Relaxed structures from a DFT study of C on O's site next to Ta on Hf's site in HfO2 (P21/c); at a 3-fold site of O

They can include metastable forms, forms that only their symmetry keeps from distorting, and reference structures, such as a clean host or a free molecule. Many lattices were held, and may come from another functional. Learned potentials proposed many of the starting structures, and made any amorphous part.

A supercell with the defect (1 C, 31 Hf, 63 O and 1 Ta atoms, charge +3), relaxed in r2SCAN:
96
Lattice="1.7293 0 -10.4475 9.3624 0 5.2101 -5.1136 -10.3633 0.0068" pbc="T T T"
O -1.345 -8.671 -9.66
Hf -2.501 -10.171 -8.908
O -0.706 -6.033 -8.645
O 4.309 -0.957 -8.598
O 1.038 -3.859 -7.964
O 1.039 -8.998 -7.927
O 1.605 -6.47 -7.689
O 1.515 -1.334 -7.739
O 3.563 -4.006 -7.423
O -1.744 -9.488 -7.05
Hf -0.073 -5.41 -6.692
Hf 5.165 -5.355 -6.706
Hf 5.083 -0.21 -6.742
Hf 2.198 -7.984 -6.285
Hf 7.342 -2.791 -6.3
Hf 2.17 -2.722 -6.285
O 3.892 -6.791 -6.092
O -1.203 -6.932 -6.031
O 3.87 -1.653 -5.964
O 5.713 -9.105 -5.351
O 0.633 -3.904 -5.352
O 0.623 -9.11 -5.318
O 5.756 -3.929 -5.329
O 1.091 -6.435 -5.101
O 6.246 -6.434 -5.14
O 6.223 -1.267 -5.114
O 1.124 -1.244 -5.136
O 3.009 -3.584 -4.562
O -2.18 -8.676 -4.427
O 2.933 -8.611 -4.416
O 8.071 -3.455 -4.416
Hf 9.737 -2.31 -4.152
Hf -0.458 -7.592 -4.13
Hf 4.663 -7.545 -4.141
Hf 4.665 -2.381 -4.134
Hf -3.334 -10.155 -3.684
Hf 1.73 -10.138 -3.698
Hf 1.764 -4.979 -3.702
Hf 6.89 -4.972 -3.693
O -1.648 -6.072 -3.431
O 3.478 -6.053 -3.408
O 8.585 -0.827 -3.445
O 3.415 -0.981 -3.336
O 0.152 -9.06 -2.707
O 5.294 -9.027 -2.731
O 0.18 -3.852 -2.743
O 5.309 -3.853 -2.723
O 0.677 -6.54 -2.502
O 5.806 -6.518 -2.528
O 0.662 -1.35 -2.528
O 5.781 -1.334 -2.509
O -2.631 -9.539 -1.78
O 2.475 -9.499 -1.781
O 2.488 -4.285 -1.778
O 7.603 -4.335 -1.794
Hf -0.919 -5.429 -1.584
Hf 4.224 -5.384 -1.534
Hf 4.203 -0.259 -1.499
Hf 9.313 -0.199 -1.546
Hf 1.284 -2.746 -1.177
Hf 1.319 -7.995 -1.1
Hf 6.439 -7.991 -1.116
Hf 6.428 -2.801 -1.102
O -2.085 -6.944 -0.84
O 3.044 -6.907 -0.821
O 8.172 -1.741 -0.85
O 2.998 -1.796 -0.682
O -0.241 -9.11 -0.098
O 4.83 -9.077 -0.106
O -0.155 -3.929 -0.083
O 4.86 -3.917 -0.092
O 0.183 -6.436 0.105
O 5.374 -6.428 0.084
O 0.275 -1.284 0.105
O 5.378 -1.242 0.102
O 7.175 -3.444 0.801
O 2.018 -8.485 0.885
Hf 3.834 -7.593 1.002
Hf 8.88 -2.369 1.048
Hf -1.395 -7.633 1.068
Hf 3.89 -2.355 1.161
Hf 0.901 -10.108 1.531
Ta 0.518 -5.057 1.462
Hf 6.02 -4.953 1.501
O 2.563 -5.528 1.583
C 2.266 -4.035 1.574
O 7.748 -0.806 1.751
O 4.454 -9.03 2.476
O 4.561 -3.816 2.564
O 4.786 -6.508 2.669
O 4.957 -1.293 2.725
O 1.636 -9.481 3.43
O 6.788 -4.322 3.423
Hf 8.466 -0.184 3.667
Hf 5.548 -8.009 4.102
O 7.336 -1.723 4.392

A supercell with the defect (1 C, 31 Hf, 63 O and 1 Ta atoms, charge +3), relaxed in HSE06:
96
Lattice="1.7293 0 -10.4475 9.3624 0 5.2101 -5.1136 -10.3633 0.0068" pbc="T T T"
O -1.333 -8.69 -9.682
Hf -2.496 -10.172 -8.91
O -0.718 -6.053 -8.626
O 4.301 -0.965 -8.583
O 1.042 -3.859 -7.974
O 1.05 -8.997 -7.935
O 1.599 -6.46 -7.679
O 1.505 -1.331 -7.734
O 3.562 -4.004 -7.419
O -1.731 -9.471 -7.07
Hf -0.076 -5.41 -6.69
Hf 5.163 -5.358 -6.701
Hf 5.079 -0.21 -6.741
Hf 2.202 -7.983 -6.285
Hf 7.344 -2.794 -6.301
Hf 2.172 -2.715 -6.28
O 3.887 -6.783 -6.077
O -1.213 -6.914 -6.012
O 3.86 -1.638 -5.948
O 5.723 -9.103 -5.361
O 0.643 -3.902 -5.36
O 0.633 -9.107 -5.324
O 5.765 -3.93 -5.334
O 1.08 -6.435 -5.092
O 6.236 -6.435 -5.136
O 6.211 -1.27 -5.107
O 1.115 -1.247 -5.131
O 3.012 -3.586 -4.567
O -2.169 -8.694 -4.446
O 2.942 -8.624 -4.433
O 8.084 -3.473 -4.437
Hf 9.732 -2.309 -4.154
Hf -0.462 -7.591 -4.129
Hf 4.659 -7.545 -4.142
Hf 4.662 -2.382 -4.132
Hf -3.322 -10.159 -3.683
Hf 1.732 -10.136 -3.7
Hf 1.769 -4.977 -3.703
Hf 6.896 -4.972 -3.691
O -1.662 -6.091 -3.411
O 3.47 -6.064 -3.395
O 8.573 -0.845 -3.429
O 3.409 -0.996 -3.318
O 0.19 -3.853 -2.75
O 0.163 -9.061 -2.714
O 5.306 -9.029 -2.74
O 5.32 -3.854 -2.727
O 0.666 -6.538 -2.493
O 5.796 -6.516 -2.524
O 0.653 -1.351 -2.522
O 5.772 -1.333 -2.501
O -2.617 -9.526 -1.797
O 2.486 -9.481 -1.801
O 2.496 -4.272 -1.791
O 7.615 -4.318 -1.813
Hf -0.924 -5.432 -1.584
Hf 9.307 -0.2 -1.551
Hf 4.219 -5.384 -1.534
Hf 4.202 -0.261 -1.496
Hf 1.286 -2.744 -1.183
Hf 1.325 -7.995 -1.099
Hf 6.448 -7.99 -1.12
Hf 6.43 -2.803 -1.101
O -2.098 -6.929 -0.824
O 3.037 -6.892 -0.802
O 8.16 -1.722 -0.831
O 2.989 -1.79 -0.668
O -0.23 -9.108 -0.105
O 4.842 -9.076 -0.117
O -0.136 -3.93 -0.088
O 4.868 -3.917 -0.095
O 0.169 -6.436 0.118
O 5.369 -6.432 0.087
O 0.263 -1.285 0.108
O 5.365 -1.244 0.11
O 7.187 -3.466 0.78
O 2.035 -8.508 0.865
Hf 3.845 -7.609 0.991
Hf 8.875 -2.369 1.047
Hf -1.401 -7.634 1.066
Hf 3.878 -2.357 1.166
Hf 0.902 -10.109 1.532
Ta 0.518 -5.053 1.466
Hf 6.022 -4.952 1.5
O 2.549 -5.504 1.597
C 2.26 -4.039 1.599
O 7.734 -0.827 1.77
O 4.469 -9.041 2.467
O 4.569 -3.821 2.56
O 4.767 -6.515 2.671
O 4.942 -1.294 2.731
O 1.645 -9.466 3.413
O 6.801 -4.305 3.402
Hf 8.459 -0.185 3.666
Hf 5.552 -8.014 4.1
O 7.321 -1.706 4.41

A supercell with the defect (1 C, 31 Hf, 63 O and 1 Ta atoms, charge +3), relaxed in PBEsol:
96
Lattice="1.7293 0 -10.4475 9.3624 0 5.2101 -5.1136 -10.3633 0.0068" pbc="T T T"
O -1.34 -8.669 -9.66
Hf -2.504 -10.164 -8.909
O -0.707 -6.029 -8.644
O 4.306 -0.957 -8.598
O 1.036 -3.853 -7.961
O 1.042 -9 -7.925
O 1.604 -6.474 -7.691
O 1.514 -1.332 -7.741
O 3.561 -4.005 -7.436
O -1.741 -9.488 -7.051
Hf -0.071 -5.415 -6.693
Hf 5.166 -5.361 -6.704
Hf 5.085 -0.216 -6.742
Hf 2.197 -7.991 -6.285
Hf 7.338 -2.795 -6.299
Hf 2.165 -2.725 -6.285
O 3.889 -6.792 -6.088
O -1.205 -6.932 -6.03
O 3.868 -1.656 -5.966
O 0.635 -3.906 -5.35
O 0.622 -9.111 -5.316
O 5.716 -9.105 -5.348
O 5.755 -3.931 -5.325
O 1.091 -6.434 -5.102
O 6.246 -6.434 -5.14
O 6.22 -1.267 -5.115
O 1.124 -1.244 -5.138
O 3.011 -3.582 -4.564
O -2.178 -8.674 -4.428
O 2.935 -8.613 -4.417
O 8.072 -3.455 -4.417
Hf 9.737 -2.305 -4.152
Hf -0.455 -7.586 -4.129
Hf 4.664 -7.54 -4.141
Hf 4.666 -2.376 -4.133
Hf -3.334 -10.15 -3.684
Hf 1.727 -10.133 -3.698
Hf 1.762 -4.974 -3.703
Hf 6.887 -4.966 -3.692
O -1.652 -6.073 -3.429
O 3.477 -6.052 -3.408
O 8.581 -0.828 -3.442
O 3.415 -0.978 -3.336
O 0.152 -9.058 -2.704
O 5.295 -9.025 -2.729
O 0.18 -3.852 -2.741
O 5.31 -3.851 -2.72
O 0.676 -6.54 -2.505
O 5.804 -6.518 -2.529
O 0.664 -1.354 -2.529
O 5.781 -1.334 -2.51
O -2.629 -9.538 -1.781
O 2.478 -9.499 -1.785
O 2.491 -4.284 -1.782
O 7.604 -4.336 -1.794
Hf -0.919 -5.434 -1.584
Hf 4.226 -5.388 -1.533
Hf 4.205 -0.264 -1.497
Hf 9.314 -0.204 -1.546
Hf 1.282 -2.753 -1.173
Hf 1.317 -8 -1.101
Hf 6.437 -7.995 -1.116
Hf 6.424 -2.806 -1.101
O -2.086 -6.943 -0.836
O 3.042 -6.907 -0.82
O 8.17 -1.741 -0.848
O 2.997 -1.795 -0.683
O -0.241 -9.111 -0.097
O 4.832 -9.078 -0.103
O -0.161 -3.927 -0.083
O 4.859 -3.918 -0.09
O 0.185 -6.436 0.102
O 5.374 -6.428 0.082
O 0.272 -1.282 0.102
O 5.379 -1.242 0.101
O 7.176 -3.445 0.799
O 2.021 -8.489 0.88
Hf 3.837 -7.592 0.999
Hf 8.882 -2.365 1.049
Hf -1.389 -7.626 1.071
Hf 3.886 -2.353 1.161
Hf 0.9 -10.106 1.531
Ta 0.512 -5.052 1.462
Hf 6.016 -4.948 1.501
O 2.565 -5.52 1.583
C 2.275 -4.041 1.573
O 7.747 -0.809 1.755
O 4.455 -9.031 2.478
O 4.553 -3.819 2.567
O 4.785 -6.511 2.669
O 4.956 -1.296 2.725
O 1.641 -9.481 3.428
O 6.787 -4.321 3.419
Hf 8.471 -0.19 3.669
Hf 5.548 -8.013 4.103
O 7.33 -1.721 4.395

A supercell with the defect (1 C, 31 Hf, 63 O and 1 Ta atoms, charge +3), relaxed in RPBE:
96
Lattice="1.7293 0 -10.4475 9.3624 0 5.2101 -5.1136 -10.3633 0.0068" pbc="T T T"
O -1.367 -8.631 -9.621
Hf -2.506 -10.167 -8.904
O -0.677 -5.99 -8.682
O 4.319 -0.938 -8.624
O 1.025 -8.995 -7.916
O 1.027 -3.852 -7.948
O 1.623 -6.476 -7.697
O 1.525 -1.335 -7.744
O 3.556 -4.012 -7.45
O -1.767 -9.521 -7.015
Hf -0.07 -5.412 -6.693
Hf 5.163 -5.352 -6.713
Hf 5.087 -0.212 -6.743
Hf 2.195 -7.988 -6.282
Hf 7.338 -2.788 -6.299
Hf 2.165 -2.728 -6.287
O -1.178 -6.971 -6.068
O 3.9 -6.804 -6.116
O 3.887 -1.682 -5.991
O 0.608 -9.115 -5.308
O 5.7 -9.108 -5.339
O 0.621 -3.91 -5.338
O 5.741 -3.933 -5.323
O 1.106 -6.432 -5.11
O 6.259 -6.43 -5.147
O 6.235 -1.263 -5.122
O 1.139 -1.241 -5.14
O 3.003 -3.578 -4.55
O -2.201 -8.643 -4.39
O 2.913 -8.584 -4.385
O 8.042 -3.415 -4.378
Hf -0.479 -2.369 -4.159
Hf -0.454 -7.591 -4.13
Hf 4.665 -7.543 -4.139
Hf 4.667 -2.381 -4.136
Hf 9.737 -2.309 -4.149
Hf -3.342 -10.151 -3.679
Hf 1.725 -10.138 -3.694
Hf 1.758 -4.98 -3.698
Hf 6.887 -4.971 -3.694
O -1.624 -6.033 -3.468
O 8.605 -0.791 -3.476
O 3.494 -6.03 -3.43
O 3.426 -0.96 -3.36
O 0.134 -9.056 -2.696
O 5.277 -9.021 -2.718
O 5.296 -3.85 -2.716
O 0.165 -3.85 -2.729
O 0.692 -6.545 -2.512
O 5.821 -6.522 -2.536
O 0.677 -1.359 -2.53
O 5.795 -1.338 -2.517
O 7.578 -4.373 -1.757
O 2.473 -4.311 -1.751
O -2.657 -9.569 -1.744
O 2.449 -9.537 -1.741
Hf -0.918 -5.427 -1.585
Hf 4.228 -5.385 -1.533
Hf 4.204 -0.257 -1.499
Hf 9.315 -0.199 -1.541
Hf 1.284 -2.755 -1.16
Hf 1.314 -7.995 -1.098
Hf 6.433 -7.992 -1.111
Hf 6.427 -2.801 -1.102
O -2.062 -6.978 -0.873
O 3.064 -6.942 -0.853
O 8.198 -1.78 -0.883
O 3.014 -1.811 -0.705
O -0.255 -9.114 -0.088
O 4.815 -9.085 -0.091
O -0.187 -3.925 -0.076
O 4.85 -3.92 -0.089
O 0.198 -6.43 0.089
O 5.385 -6.425 0.079
O 0.29 -1.282 0.106
O 5.395 -1.236 0.093
O 7.149 -3.404 0.841
O 1.987 -8.436 0.927
Hf 3.824 -7.587 1.007
Hf -1.387 -7.629 1.071
Hf 3.892 -2.353 1.153
Hf 0.903 -10.107 1.532
O 2.578 -5.512 1.531
Ta 0.515 -5.051 1.457
Hf 6.014 -4.952 1.502
C 2.272 -4.023 1.534
O 7.778 -0.764 1.713
O 4.437 -9.02 2.487
O 4.544 -3.811 2.567
O 4.797 -6.504 2.662
O 4.975 -1.293 2.718
O 1.621 -9.513 3.464
O 6.754 -4.364 3.462
Hf 8.475 -0.186 3.67
Hf 5.545 -8.004 4.105
O 7.362 -1.761 4.358
